Relaxed point defects in PbSr3O4 (R3m)

Each is one defect in a periodic cell, named by the atoms that it adds and removes. Nearby atoms may have rearranged, and its site needn't be the most stable one. Unless it was free, the lattice is the bulk crystal's, which may come from another functional.

O in place of one Sr atom (O33Pb8Sr23, charge -2), loosely relaxed in r2SCAN:
64
Lattice="-7.3752 -4.2581 -5.9293 -7.3752 4.2581 5.9293 0 8.5161 -5.9293" pbc="T T T"
Pb -7.381 4.187 -11.725
O -5.767 4.914 -10.354
O -9.05 5.149 -10.361
Pb -7.309 0.152 -8.789
Sr -9.216 3.225 -8.808
O -11.039 4.549 -7.575
O -9.384 7.334 -7.488
O -5.317 7.344 -7.519
O -7.342 4.219 -7.32
Sr -1.857 5.381 -5.966
Pb -3.733 2.097 -5.863
Pb -10.931 2.158 -5.858
Sr -5.501 5.346 -5.908
Sr -12.819 5.396 -5.919
Sr -9.186 5.367 -5.898
Sr -9.078 -1.139 -5.818
Sr -7.299 2.032 -5.821
O -2.28 3.316 -4.751
O -12.395 3.305 -4.701
O -9.268 3.1 -4.558
O -7.331 6.658 -4.603
O -5.696 9.47 -4.569
O -11.069 0.316 -4.549
O -5.409 3.088 -4.53
O -8.999 9.49 -4.534
O -3.502 0.41 -4.445
O -10.986 6.428 -4.374
O -3.675 6.443 -4.383
O -7.469 0.063 -4.262
Sr -7.257 -2.135 -3.043
Pb -3.7 -2.056 -2.989
Sr -5.483 1.019 -3.002
Pb -11.011 -2.029 -2.898
Sr -9.19 1.083 -2.898
Sr -1.757 1.128 -2.901
Sr -10.997 4.231 -2.864
Sr -3.704 4.237 -2.945
Pb -7.353 4.285 -2.86
Sr -9.171 7.488 -2.949
Sr -5.514 7.496 -2.936
Sr -12.899 1.203 -2.786
Sr -12.792 7.445 -2.837
O -2.078 -1.152 -1.685
O -13.111 5.206 -1.741
O -11.028 8.818 -1.663
O -12.685 -1.082 -1.576
O -7.314 2.414 -1.588
O -1.562 5.025 -1.63
O -5.672 5.274 -1.576
O -10.886 2.101 -1.508
O -9.018 5.278 -1.54
O -7.33 8.57 -1.453
O -3.668 2.163 -1.399
O -0.124 1.692 -1.067
Sr -3.667 0.033 0.008
Pb -7.37 0.063 0.046
Sr -7.336 6.43 0.032
Sr -11.117 0.145 0.065
Sr -5.508 3.247 0.057
Sr -9.279 3.253 0.071
O -7.35 4.134 1.475
O -7.392 10.275 1.698
O -7.331 6.799 2.353
Sr -7.337 2.183 2.969

O in place of one Sr atom (O33Pb8Sr23, charge -4), relaxed in r2SCAN:
64
Lattice="-7.3752 -4.2581 -5.9293 -7.3752 4.2581 5.9293 0 8.5161 -5.9293" pbc="T T T"
O -5.81 5.037 -10.513
Sr -9.163 3.173 -8.917
Sr -5.477 3.302 -8.9
O -2.083 7.277 -7.577
O -12.729 7.328 -7.527
O -7.387 4.28 -7.402
O -9.478 7.312 -7.422
Pb -7.373 -4.211 -5.954
Sr -9.076 -1.066 -5.965
Sr -7.272 1.895 -6.017
Sr -5.508 5.288 -5.978
Pb -11.072 2.119 -5.887
Sr -12.919 5.345 -5.87
Sr -9.231 5.289 -5.92
Pb -7.393 8.493 -5.925
Pb -3.908 1.768 -5.844
O -5.584 0.557 -5.323
O -9.49 3.105 -4.588
O -5.282 3.284 -4.557
O -7.367 6.609 -4.603
O -5.737 9.444 -4.592
O -1.68 9.43 -4.608
O -9 9.457 -4.58
O -2.015 3.104 -4.542
O -11.023 6.399 -4.449
O -3.688 6.41 -4.433
O -7.854 -0.125 -4.18
Sr -7.33 -2.133 -3.081
Sr -5.583 0.952 -3.097
Sr -9.301 1.125 -2.961
Pb -7.346 4.2 -2.992
Sr -3.659 4.187 -2.985
Sr -5.537 7.427 -2.965
Pb -11.028 -2.073 -2.897
Sr -1.77 1.104 -2.873
Sr -12.921 1.168 -2.857
Sr -9.255 7.418 -2.945
Sr -11.179 4.232 -2.846
O -13.171 5.444 -2.128
O -5.325 -1.173 -1.653
O -8.988 5.171 -1.686
O -1.665 5.21 -1.656
O -3.705 8.748 -1.663
O -11.042 8.763 -1.693
O -7.328 2.347 -1.64
O -5.762 5.205 -1.646
O -10.966 2.055 -1.514
O -7.367 8.481 -1.466
O -3.675 2.114 -1.425
Sr -3.693 -0.013 -0.029
Sr -11.13 0.099 0.022
Sr -9.233 3.165 -0.04
Sr -5.506 3.195 -0.011
Sr -7.469 6.319 0.029
Sr -9.289 9.502 -0.036
O -7.471 10.908 1.156
O -3.772 4.509 1.329
O -5.362 7.334 1.332
O -7.26 4.221 1.518
O -10.513 4.387 1.534
Pb -7.424 8.516 2.846
Pb -11.064 2.228 2.859
Sr -7.381 2.129 2.96
O -7.42 6.688 4.125

O in place of one Sr atom (O33Pb8Sr23, charge -3, atomic moments summing to 0.9 μB), loosely relaxed in r2SCAN:
64
Lattice="-7.3752 -4.2581 -5.9293 -7.3752 4.2581 5.9293 0 8.5161 -5.9293" pbc="T T T"
Pb -7.378 4.216 -11.745
O -5.764 4.962 -10.37
O -9.047 5.154 -10.367
Sr -9.179 3.194 -8.812
Sr -5.462 3.182 -8.798
Pb -7.297 0.089 -8.728
O -11.036 4.546 -7.574
O -9.05 0.887 -7.463
O -9.39 7.332 -7.488
O -5.309 7.343 -7.524
O -7.342 4.261 -7.328
Sr -7.292 2.017 -5.861
Pb -3.713 2.113 -5.856
Sr -9.199 5.35 -5.891
Sr -5.493 5.336 -5.906
Sr -12.839 5.404 -5.887
Sr -1.84 5.38 -5.929
Sr -9.098 -1.101 -5.835
Pb -10.945 2.173 -5.847
O -12.358 3.379 -4.658
O -2.29 3.359 -4.697
O -9.254 3.091 -4.562
O -7.337 6.654 -4.599
O -5.699 9.459 -4.575
O -11.083 0.313 -4.539
O -5.403 3.078 -4.542
O -9.002 9.469 -4.538
O -3.501 0.393 -4.449
O -3.682 6.449 -4.379
O -10.98 6.462 -4.384
O -7.471 0.064 -4.26
O -0.011 6.086 -4.244
Sr -7.27 -2.122 -3.046
Pb -3.688 -2.071 -2.98
Sr -5.477 1.016 -3.015
Pb -11.013 -2.048 -2.899
Sr -9.187 1.087 -2.91
Sr -3.69 4.247 -2.913
Pb -7.351 4.264 -2.895
Sr -9.185 7.488 -2.945
Sr -5.506 7.503 -2.94
Sr -12.896 1.206 -2.8
Sr -11.035 4.255 -2.82
O -2.077 -1.163 -1.669
O -13.013 5.32 -1.651
O -11.037 8.81 -1.658
O -12.677 -1.092 -1.582
O -7.309 2.394 -1.611
O -9.005 5.258 -1.566
O -5.683 5.266 -1.597
O -10.875 2.088 -1.513
O -3.676 2.148 -1.398
O -7.334 8.547 -1.44
O -0.151 1.744 -1.066
Pb -7.369 0.046 0.032
Sr -3.654 0.027 0.014
Sr -5.51 3.241 0.039
Sr -7.339 6.406 -0.004
Sr -11.117 0.143 0.062
Sr -9.287 3.238 0.062
O -7.371 4.007 1.441
O -7.298 6.653 2.235
Sr -7.341 2.156 2.995
Sr -9.112 5.396 3.007

O in place of one Pb atom (O33Pb7Sr24, charge +2), loosely relaxed in r2SCAN:
64
Lattice="-7.3752 -4.2581 -5.9293 -7.3752 4.2581 5.9293 0 8.5161 -5.9293" pbc="T T T"
O -7.356 4.268 -10.46
Sr -9.074 3.285 -9.092
Sr -5.658 3.286 -9.077
Sr -7.371 6.234 -9.079
Pb -7.375 0.005 -8.788
Pb -11.066 6.396 -8.792
Pb -3.682 6.402 -8.791
O -7.377 4.261 -7.311
Sr -9.212 5.331 -5.959
Sr -5.541 5.329 -5.956
Pb -11.112 2.113 -5.855
Sr -7.375 2.144 -5.946
Pb -3.644 2.108 -5.859
O -9.49 3.045 -4.639
O -5.261 3.047 -4.637
O -7.373 6.71 -4.636
O -7.374 -0.024 -4.491
O -11.085 6.407 -4.49
O -3.663 6.408 -4.493
Sr -9.2 1.06 -2.985
Sr -5.553 1.064 -2.986
Sr -11.064 4.287 -2.979
Pb -7.374 4.271 -2.977
Sr -3.681 4.288 -2.98
Sr -9.24 7.456 -2.986
Sr -5.504 7.458 -2.984
O -9.487 -1.159 -1.678
O -5.268 -1.16 -1.677
O -7.378 2.379 -1.679
O -13.133 5.149 -1.678
O -9.006 5.218 -1.675
O -5.741 5.218 -1.678
O -1.618 5.153 -1.675
O -11.021 8.814 -1.674
O -3.73 8.814 -1.673
O -11.085 2.121 -1.5
O -3.669 2.124 -1.501
O -7.374 8.546 -1.502
Sr -9.223 3.207 -0.054
Sr -5.532 3.21 -0.054
Sr -11.083 0.026 -0.012
Sr -3.673 0.025 -0.016
Sr -12.898 3.176 -0.015
Sr -1.853 3.177 -0.017
Sr -7.375 6.393 -0.045
Sr -9.195 9.595 -0.02
Sr -5.561 9.604 -0.015
Pb -7.375 0.068 0.08
O -9.1 1.036 1.378
O -5.645 1.04 1.38
O -11.043 4.388 1.384
O -3.711 4.39 1.379
O -9.322 7.378 1.375
O -5.437 7.386 1.386
O -7.377 4.263 1.463
O -12.383 1.374 1.674
O -2.369 1.372 1.666
O -7.379 10.046 1.669
Sr -7.375 2.152 2.944
Sr -9.208 5.329 2.935
Sr -5.545 5.326 2.934
O -9.472 3.063 4.13
O -5.274 3.061 4.125
O -7.376 6.687 4.123

O in place of one Pb atom (O33Pb7Sr24, charge -2), loosely relaxed in r2SCAN:
64
Lattice="-7.3752 -4.2581 -5.9293 -7.3752 4.2581 5.9293 0 8.5161 -5.9293" pbc="T T T"
O -6.381 4.954 -10.869
Sr -5.646 3.237 -9.055
Pb -3.546 6.476 -8.744
O -5.744 0.928 -7.564
O -3.629 4.518 -7.512
O -7.381 4.265 -7.424
O -1.921 7.414 -7.436
Sr -5.648 -1.193 -5.975
Sr -7.392 2.091 -5.998
Sr -9.265 5.33 -5.984
Sr -5.512 5.334 -5.987
Pb -3.721 2.122 -5.932
Sr -1.798 5.386 -5.902
Pb -7.398 8.511 -5.932
O -3.703 0.224 -4.622
O -9.434 3.079 -4.617
O -5.361 3.076 -4.615
O -2.072 3.072 -4.62
O -7.398 6.606 -4.617
O -5.742 9.46 -4.606
O -11.095 6.394 -4.452
O -7.393 -0.01 -4.448
O -0.034 6.285 -4.381
O -3.715 6.382 -4.426
O -1.981 9.625 -4.36
Sr -7.409 -2.198 -3.084
Sr -1.805 7.484 -3.072
Sr -9.27 1.039 -3.008
Sr -5.523 1.029 -3.004
Sr -11.127 4.242 -3.004
Sr -3.688 4.243 -2.99
Pb -7.407 4.252 -2.969
Pb -0.027 4.271 -2.997
Sr -9.258 7.481 -2.994
Sr -5.552 7.466 -2.981
Sr -1.815 1.066 -2.922
O -7.409 2.343 -1.666
O -9.056 5.196 -1.657
O -9.44 -1.158 -1.619
O -5.274 -1.138 -1.591
O -5.761 5.197 -1.647
O -1.674 5.185 -1.629
O -3.727 8.739 -1.628
O -11.1 2.114 -1.499
O -3.719 2.13 -1.49
O -7.399 8.501 -1.489
Sr -11.207 -0.029 -0.06
Sr -3.613 0.022 0.023
Sr -1.805 3.084 -0.025
Sr -9.264 3.168 -0.013
Sr -5.562 3.183 -0.02
Sr -7.406 6.375 -0.025
Pb -3.705 6.389 -0.008
Sr -5.604 9.665 -0.031
O -9.027 0.938 1.304
O -3.708 4.475 1.29
O -5.355 7.335 1.294
O -7.41 4.245 1.464
O -12.542 1.264 1.686
Pb -3.71 2.122 2.943
Sr -7.357 2.167 3.009
Sr -5.611 5.284 3.007
O -5.467 3.119 4.335
O -7.421 6.512 4.301

O in place of one Pb atom (O33Pb7Sr24, charge -4), relaxed in r2SCAN:
64
Lattice="-7.3752 -4.2581 -5.9293 -7.3752 4.2581 5.9293 0 8.5161 -5.9293" pbc="T T T"
Sr -5.924 3.814 -9.649
O -7.387 4.298 -7.44
O -1.74 7.494 -7.256
O -12.915 7.481 -7.206
Sr -7.346 2.012 -6.118
Sr -9.271 5.222 -5.984
Sr -5.47 5.217 -6.032
Sr -3.73 8.394 -6.043
Sr -12.94 5.368 -5.886
Sr -1.791 5.396 -5.905
Pb -7.382 8.505 -5.876
Sr -8.94 -1.617 -5.769
Sr -5.675 -1.419 -5.844
O -7.216 -2.936 -4.678
O -9.432 3.069 -4.685
O -5.769 9.375 -4.674
O -5.346 3.08 -4.637
O -7.39 6.549 -4.629
O -10.997 6.322 -4.514
O -8.858 9.461 -4.529
O -7.39 0.121 -4.422
O -3.747 6.3 -4.444
O -0.042 6.312 -4.435
O -2.583 9.503 -4.35
Sr -1.792 7.582 -3.159
Sr -9.268 1.087 -3.136
Sr -5.516 1.076 -3.089
Sr -3.592 4.22 -2.963
Sr -11.181 4.261 -2.954
Sr -5.548 7.416 -2.997
Sr -9.324 7.484 -2.989
Pb -3.908 10.604 -2.983
Pb -7.409 4.224 -2.94
Sr -7.356 10.738 -2.791
Sr -7.424 -1.903 -2.722
O -9.532 -1.244 -1.85
O -5.306 -1.214 -1.722
O -1.632 5.251 -1.743
O -10.999 2.088 -1.618
O -7.375 2.328 -1.627
O -9.042 5.177 -1.618
O -5.759 5.163 -1.648
O -3.791 8.71 -1.598
O -10.946 8.865 -1.634
O -3.719 2.06 -1.549
O -13.122 4.95 -1.535
O -7.372 8.479 -1.475
Sr -10.908 -0.141 -0.201
Pb -11.109 6.359 -0.065
Sr -9.3 3.106 0.004
Sr -5.488 3.141 -0.01
Pb -3.682 6.313 -0.038
Sr -7.395 6.363 0.008
O -11.084 4.517 1.236
O -3.706 4.436 1.296
O -9.458 7.273 1.278
O -5.306 7.268 1.287
O -11.861 1.212 1.352
O -7.373 4.205 1.476
Pb -7.358 8.505 2.945
Pb -10.845 2.232 2.995
Sr -9.199 5.261 2.994
Sr -5.563 5.262 3.037
O -7.415 6.436 4.174

O in place of one Pb atom (O33Pb7Sr24, charge -3, atomic moments summing to 0.9 μB), relaxed in r2SCAN:
64
Lattice="-7.3752 -4.2581 -5.9293 -7.3752 4.2581 5.9293 0 8.5161 -5.9293" pbc="T T T"
Sr -5.928 3.775 -9.616
O -7.391 4.298 -7.45
O -12.933 7.471 -7.257
Sr -7.354 2.017 -6.098
Sr -9.284 5.243 -5.978
Sr -5.501 5.204 -5.994
Sr -3.758 8.434 -5.989
Sr -5.653 -1.371 -5.855
Pb -7.38 8.512 -5.879
Sr -8.917 -1.574 -5.799
O -7.132 -2.944 -4.744
O -9.435 3.08 -4.667
O -5.327 3.055 -4.637
O -7.399 6.567 -4.633
O -5.758 9.397 -4.647
O -8.881 9.471 -4.556
O -3.75 6.306 -4.451
O -0.087 6.346 -4.469
O -11.043 6.352 -4.511
O -7.388 0.119 -4.407
O -2.492 9.506 -4.347
Sr -9.276 1.089 -3.119
Sr -5.521 1.076 -3.062
Sr -1.826 7.543 -3.116
Pb -14.714 4.259 -2.977
Sr -11.18 4.258 -2.969
Sr -5.551 7.412 -2.981
Sr -9.319 7.462 -3.001
Pb -3.856 10.616 -2.982
Pb -7.411 4.219 -2.95
Sr -3.599 4.217 -2.943
Sr -7.312 10.688 -2.863
Sr -7.433 -1.927 -2.768
Pb -10.869 10.697 -2.846
O -9.504 -1.222 -1.765
O -5.267 -1.235 -1.739
O -5.752 5.165 -1.66
O -1.623 5.219 -1.729
O -11.021 2.087 -1.589
O -7.379 2.33 -1.634
O -9.043 5.18 -1.646
O -3.789 8.722 -1.605
O -10.967 8.834 -1.613
O -3.709 2.052 -1.525
O -13.106 4.978 -1.516
O -7.389 8.474 -1.483
Sr -10.96 -0.118 -0.192
Sr -9.277 3.117 -0.014
Sr -5.485 3.168 -0.02
Pb -11.112 6.319 -0.044
Sr -7.379 6.349 -0.007
Pb -3.677 6.321 -0.03
Sr -9.169 9.595 0.048
Sr -5.583 9.63 0.026
O -3.702 4.444 1.294
O -11.05 4.459 1.315
O -9.448 7.287 1.271
O -5.311 7.273 1.27
O -11.841 1.277 1.446
O -7.372 4.2 1.467
Sr -9.2 5.313 2.942
Sr -5.566 5.269 3.019
O -7.414 6.458 4.147
O -9.24 3.168 4.412

Sr in place of one O atom (O31Pb8Sr25, charge +2), relaxed in r2SCAN:
64
Lattice="-7.3752 -4.2581 -5.9293 -7.3752 4.2581 5.9293 0 8.5161 -5.9293" pbc="T T T"
O -7.32 2.449 -10.52
Sr -5.534 3.235 -8.916
Sr -9.225 3.274 -8.88
O -5.786 0.995 -7.657
O -11.047 4.538 -7.614
O -7.377 4.291 -7.442
Sr -5.688 -0.976 -6.102
Sr -7.416 2.159 -5.982
Pb -3.73 2.187 -5.961
Sr -12.871 5.32 -5.952
Sr -9.213 5.316 -6.023
Sr -5.516 5.371 -6.006
Pb -7.46 8.554 -5.765
Sr -1.779 5.289 -5.406
O -9.469 3.106 -4.66
O -5.332 3.112 -4.668
O -2.094 2.989 -4.586
O -5.658 -3.039 -4.526
O -7.44 0.04 -4.5
O -3.887 0.052 -4.542
O -11.073 6.361 -4.465
O -7.353 6.43 -4.537
O -3.695 6.392 -4.42
Pb -4.082 -1.887 -3.47
Sr -9.181 6.865 -3.054
Pb -10.934 -2.109 -3
Sr -7.446 -2.057 -2.973
Sr -1.879 1.048 -2.986
Sr -9.247 1.079 -3.012
Sr -5.628 1.096 -2.975
Sr -12.871 1.164 -3.03
Pb -7.32 4.121 -2.999
Sr -11.133 4.179 -3.029
Sr -3.757 4.225 -2.952
Pb -0.028 4.279 -2.964
Sr -5.532 7.441 -2.992
Sr -9.219 9.58 -2.329
O -5.313 -1.182 -1.862
O -0.064 2.383 -1.736
O -8.991 5.034 -1.659
O -5.772 5.161 -1.681
O -1.682 5.234 -1.701
O -12.566 -1.11 -1.644
O -9.39 -1.114 -1.609
O -7.415 2.264 -1.578
O -11.093 2.146 -1.494
O -3.713 2.115 -1.512
O -10.998 8.462 -1.453
O -7.346 8.494 -1.444
O -9.121 11.676 -1.44
Sr -11.107 -0.022 -0.09
Sr -3.724 -0.033 -0.071
Sr -9.223 3.243 -0.091
Sr -5.523 3.185 -0.093
Sr -1.886 3.217 -0.051
Pb -0.07 0.015 -0.029
Sr -7.354 6.356 -0.02
Pb -3.703 6.397 -0.037
O -1.679 0.949 1.273
O -3.728 4.514 1.269
O -5.353 7.351 1.293
O -5.598 0.992 1.362
O -7.355 4.278 1.465
Sr -6.85 2.383 2.868

Sr in place of one O atom (O31Pb8Sr25, charge +4), relaxed in r2SCAN:
64
Lattice="-7.3752 -4.2581 -5.9293 -7.3752 4.2581 5.9293 0 8.5161 -5.9293" pbc="T T T"
Sr -5.633 3.161 -8.911
O -5.755 0.94 -7.594
O -3.724 4.517 -7.602
O -7.383 4.278 -7.395
Sr -5.578 -1.041 -5.969
Sr -7.428 2.113 -5.961
Pb -3.767 2.095 -5.859
Sr -5.504 5.234 -5.948
Sr -12.863 5.301 -5.903
Sr -9.219 5.336 -5.921
Sr -1.866 5.329 -5.923
Pb -7.381 -4.158 -5.824
O -7.61 6.898 -4.658
O -5.722 -3.284 -4.575
O -3.711 0.212 -4.598
O -9.466 3.08 -4.624
O -5.332 3.082 -4.615
O -1.651 9.462 -4.603
O -3.735 6.403 -4.454
O -7.376 -0.006 -4.432
O -11.085 6.386 -4.391
Sr -8.098 9.026 -3.953
Sr -7.405 -2.211 -3.089
Sr -5.479 1.124 -3.094
Sr -9.242 1.076 -3.038
Sr -12.831 1.197 -3.02
Sr -1.893 1.161 -2.986
Sr -11.149 4.136 -3.02
Sr -3.69 4.27 -2.952
Pb -0.029 4.266 -2.955
Sr -1.855 7.435 -2.951
Pb -11.021 10.609 -2.967
Pb -10.964 -2.099 -2.941
Pb -7.352 4.161 -2.935
Sr -5.458 7.412 -2.948
Sr -9.579 7.003 -2.587
O -5.286 -1.225 -1.735
O -2.115 -1.165 -1.664
O -5.8 5.194 -1.661
O -7.503 8.633 -1.721
O -3.706 8.806 -1.675
O -12.507 -1.098 -1.582
O -9.31 -1.111 -1.587
O -7.394 2.254 -1.6
O -8.993 5.026 -1.592
O -1.661 5.212 -1.648
O -3.714 2.123 -1.472
O -11.041 2.114 -1.431
Pb -7.062 -0.21 -0.638
Sr -9.266 3.318 -0.062
Sr -11.168 -0.028 -0.045
Sr -3.627 0.021 -0.006
Sr -5.548 3.169 0.013
Sr -1.861 3.24 -0.034
Sr -7.343 6.348 0.033
Pb -3.668 6.374 -0.036
O -5.974 0.961 1.261
O -3.714 4.52 1.295
O -9.454 7.326 1.256
O -5.353 7.344 1.261
O -7.387 10.903 1.256
O -7.398 4.236 1.545
Sr -7.183 2.734 3.439
O -7.382 6.617 4.256

Sr in place of one O atom (O31Pb8Sr25, charge -2, atomic moments summing to 0.9 μB), loosely relaxed in r2SCAN:
64
Lattice="-7.3752 -4.2581 -5.9293 -7.3752 4.2581 5.9293 0 8.5161 -5.9293" pbc="T T T"
O -7.378 2.416 -10.567
Sr -5.58 3.342 -8.957
Sr -9.182 3.261 -8.948
O -5.795 0.972 -7.645
O -11.038 4.466 -7.545
O -7.381 4.277 -7.415
O -9.478 7.074 -7.387
O -3.806 4.342 -7.304
O -1.982 7.512 -7.297
Sr -7.373 2.138 -6.012
Sr -1.912 5.363 -5.976
Sr -5.567 5.481 -6.026
Pb -7.447 -4.147 -5.897
Sr -5.542 -1.072 -5.921
Pb -3.816 2.14 -5.9
Sr -9.176 5.332 -5.854
Sr -12.886 5.352 -5.933
O -7.445 0.033 -4.662
O -9.492 3.09 -4.685
O -5.812 -3.235 -4.614
O -3.767 0.244 -4.642
O -5.376 3.09 -4.617
O -2.106 3.051 -4.629
O -11.138 6.327 -4.366
O -3.712 6.399 -4.403
O -7.459 6.403 -4.22
O -5.604 9.673 -4.059
Sr -7.627 8.643 -3.968
Sr -9.375 1.129 -3.238
Pb -10.667 10.411 -3.226
Sr -7.35 -2.053 -2.984
Sr -5.555 0.999 -3.018
Sr -1.986 1.028 -3.022
Sr -12.92 1.17 -3.011
Sr -11.167 4.208 -3.006
Sr -3.729 4.196 -3.007
Pb -7.328 4.279 -3.014
Pb -0.063 4.294 -3.004
Pb -3.659 10.609 -2.979
Sr -5.316 7.344 -2.782
Sr -9.627 7.146 -2.591
O -4.972 -1.4 -1.982
O -0.052 2.391 -1.725
O -1.698 5.241 -1.701
O -12.601 -1.091 -1.601
O -11.155 2.175 -1.577
O -9.024 5.087 -1.621
O -5.727 5.211 -1.623
O -3.71 2.116 -1.49
O -7.176 2.559 -1.539
O -7.362 8.494 -1.397
Pb -7.707 0.296 -0.93
Sr -3.844 -0.054 -0.1
Sr -11.049 -0.022 -0.103
Sr -9.209 3.22 -0.103
Sr -1.861 3.175 -0.085
Pb -3.717 6.392 -0.078
Sr -7.389 6.355 -0.002
Sr -5.552 3.107 0.078
O -3.757 4.515 1.22
O -1.682 0.989 1.317
O -5.354 7.35 1.276
O -7.366 4.34 1.556
Sr -7.299 2.618 3.335

Sr in place of one O atom (O31Pb8Sr25, charge -4, atomic moments summing to 0.8 μB), loosely relaxed in r2SCAN:
64
Lattice="-7.3752 -4.2581 -5.9293 -7.3752 4.2581 5.9293 0 8.5161 -5.9293" pbc="T T T"
O -7.428 2.408 -10.46
Sr -5.585 3.615 -8.776
O -6.031 5.665 -7.754
O -5.888 0.991 -7.504
O -7.92 3.986 -7.212
O -3.749 4.125 -7.04
Sr -2.023 5.492 -6.135
Sr -11.382 8.487 -5.964
Sr -7.468 2.109 -5.928
Pb -11.09 2.233 -5.853
Pb -3.746 2.155 -5.946
Sr -9.308 5.383 -5.875
Sr -13.004 5.392 -5.784
Sr -5.493 -1.02 -5.711
Sr -5.585 5.285 -5.631
O -5.902 -3.157 -4.665
O -5.369 3.053 -4.641
O -2.101 3.072 -4.562
O -12.756 3.185 -4.568
O -7.59 0.141 -4.402
O -3.852 0.411 -4.423
O -9.56 3.175 -4.437
O -11.2 6.358 -4.377
O -7.478 6.574 -4.392
O -3.795 6.465 -4.273
Sr -7.653 -2.008 -3.069
Sr -5.656 1.31 -2.968
Sr -3.68 4.258 -2.986
Sr -1.885 7.436 -2.996
Pb -11.046 -2.083 -2.942
Sr -1.995 0.957 -2.935
Sr -13.001 1.244 -2.92
Sr -9.362 1.183 -2.88
Pb -7.377 4.283 -2.929
Pb -0.091 4.32 -2.9
Sr -11.247 4.363 -2.904
Sr -5.641 7.545 -2.865
Sr -9.367 7.291 -2.766
Pb -4.406 -1.515 -2.382
O -12.588 -1.052 -1.808
O -8.868 5.247 -1.662
O -0.112 2.425 -1.59
O -5.754 5.234 -1.611
O -1.783 5.184 -1.618
O -3.83 8.896 -1.586
O -11.214 2.299 -1.533
O -9.345 -0.97 -1.404
O -7.525 2.308 -1.421
O -3.79 2.281 -1.386
O -7.323 8.568 -1.28
O -1.929 -0.756 -1.151
Sr -9.341 3.533 -0.079
Pb -0.064 0.022 -0.016
Sr -1.891 3.257 -0.024
Sr -7.557 0.097 0.115
Sr -5.639 3.289 0.072
Sr -7.431 6.517 0.103
Sr -3.712 0.194 0.202
O -1.65 0.977 1.288
O -3.774 4.599 1.349
O -7.335 4.484 1.535
O -5.708 1.143 1.571
Pb -9.785 1.465 2.01
Sr -7.218 2.323 3.188

Sr in place of one O atom (O31Pb8Sr25, charge +3, atomic moments summing to 0.4 μB), loosely relaxed in r2SCAN:
64
Lattice="-7.3752 -4.2581 -5.9293 -7.3752 4.2581 5.9293 0 8.5161 -5.9293" pbc="T T T"
Sr -9.173 3.211 -8.915
Sr -5.643 3.216 -8.93
O -11.014 4.578 -7.569
O -3.782 4.561 -7.568
O -7.393 4.295 -7.419
Sr -5.578 -1.041 -5.995
Sr -7.412 2.131 -5.989
Pb -7.415 -4.175 -5.885
Pb -3.777 2.127 -5.887
Sr -12.904 5.325 -5.917
Sr -1.887 5.343 -5.913
Sr -9.217 5.359 -5.943
Sr -5.573 5.356 -5.947
O -9.476 3.11 -4.684
O -5.345 3.118 -4.659
O -0.019 6.669 -4.653
O -2.104 3.067 -4.642
O -7.4 0.012 -4.504
O -11.097 6.399 -4.418
O -3.699 6.393 -4.422
O -7.431 6.403 -4.276
O -5.573 9.622 -4.261
Sr -7.566 8.627 -3.756
Sr -7.405 -2.18 -3.122
Sr -9.293 1.104 -3.134
Sr -5.503 1.113 -3.124
Sr -1.921 1.145 -3
Sr -12.871 1.184 -3.034
Sr -11.15 4.166 -3.032
Sr -3.682 4.21 -2.983
Pb -7.37 4.286 -3.025
Pb -0.034 4.28 -2.981
Pb -11.01 10.616 -3.002
Sr -5.198 7.254 -2.741
Sr -9.678 7.078 -2.603
O -5.564 -1.045 -1.693
O -13.133 5.221 -1.693
O -1.664 5.221 -1.673
O -12.572 -1.101 -1.619
O -2.158 -1.136 -1.631
O -9.135 -0.987 -1.603
O -7.401 2.022 -1.613
O -9.013 5.052 -1.618
O -5.789 5.118 -1.631
O -11.07 2.131 -1.498
O -3.73 2.124 -1.49
O -7.429 8.543 -1.438
Pb -7.363 -0.005 -0.675
Sr -11.133 -0.002 -0.072
Sr -1.865 3.222 -0.06
Sr -9.259 3.257 -0.071
Sr -3.74 0.019 -0.015
Sr -5.564 3.17 -0.014
Sr -7.381 6.382 0.015
Pb -3.673 6.381 -0.036
O -3.742 4.518 1.238
O -1.686 0.943 1.271
O -13.123 0.965 1.276
O -11.086 4.494 1.268
O -5.337 7.341 1.264
O -7.404 4.276 1.513
Pb -3.714 2.111 2.901
Sr -7.284 2.71 3.331
O -7.4 6.629 4.229

Sr in place of one O atom (O31Pb8Sr25, charge +1, atomic moments summing to 0.4 μB), loosely relaxed in r2SCAN:
64
Lattice="-7.3752 -4.2581 -5.9293 -7.3752 4.2581 5.9293 0 8.5161 -5.9293" pbc="T T T"
O -7.309 2.462 -10.503
Sr -9.213 3.273 -8.886
O -5.799 1.008 -7.684
O -11.034 4.538 -7.605
O -7.363 4.303 -7.441
O -3.593 4.253 -7.245
O -1.781 7.378 -7.24
Sr -5.716 -0.959 -6.123
Sr -7.403 2.168 -5.99
Pb -3.734 2.196 -5.964
Sr -9.212 5.327 -6.011
Sr -5.508 5.395 -5.999
Sr -3.74 8.46 -5.998
Sr -12.882 5.333 -5.945
Pb -7.465 8.563 -5.745
Sr -1.804 5.296 -5.484
O -9.461 3.101 -4.666
O -5.336 3.114 -4.661
O -5.735 -2.989 -4.584
O -3.953 0.071 -4.601
O -2.099 2.968 -4.571
O -7.464 0.057 -4.505
O -11.08 6.285 -4.459
O -7.362 6.387 -4.478
O -3.687 6.386 -4.398
Pb -10.939 -2.113 -2.997
Sr -7.435 -2.044 -2.975
Sr -9.249 1.086 -3.006
Sr -5.628 1.075 -2.981
Sr -12.866 1.167 -3.032
Pb -7.319 4.132 -2.999
Sr -11.132 4.176 -3.031
Sr -3.749 4.214 -2.955
Pb -0.045 4.288 -2.998
Sr -9.198 6.888 -3.04
Sr -5.527 7.441 -2.989
Sr -12.871 7.525 -2.995
Sr -9.221 9.589 -2.41
O -5.253 -1.214 -1.923
O -8.983 5.039 -1.658
O -5.762 5.152 -1.674
O -1.678 5.232 -1.696
O -12.568 -1.122 -1.637
O -9.376 -1.098 -1.596
O -7.417 2.241 -1.564
O -11.095 2.146 -1.483
O -3.716 2.095 -1.513
O -7.336 8.487 -1.453
Sr -11.104 -0.029 -0.089
Sr -9.217 3.245 -0.086
Sr -5.53 3.181 -0.086
Sr -1.887 3.202 -0.06
Pb -0.083 0.014 -0.03
Sr -7.369 6.355 -0.014
Pb -3.698 6.395 -0.042
O -1.688 0.956 1.285
O -3.715 4.51 1.263
O -5.348 7.348 1.289
O -5.569 1.015 1.412
O -7.285 4.323 1.467
Pb -11.416 2.329 2.377
Sr -6.869 2.389 2.873
Sr -9.262 5.251 2.936
O -7.453 6.645 4.167
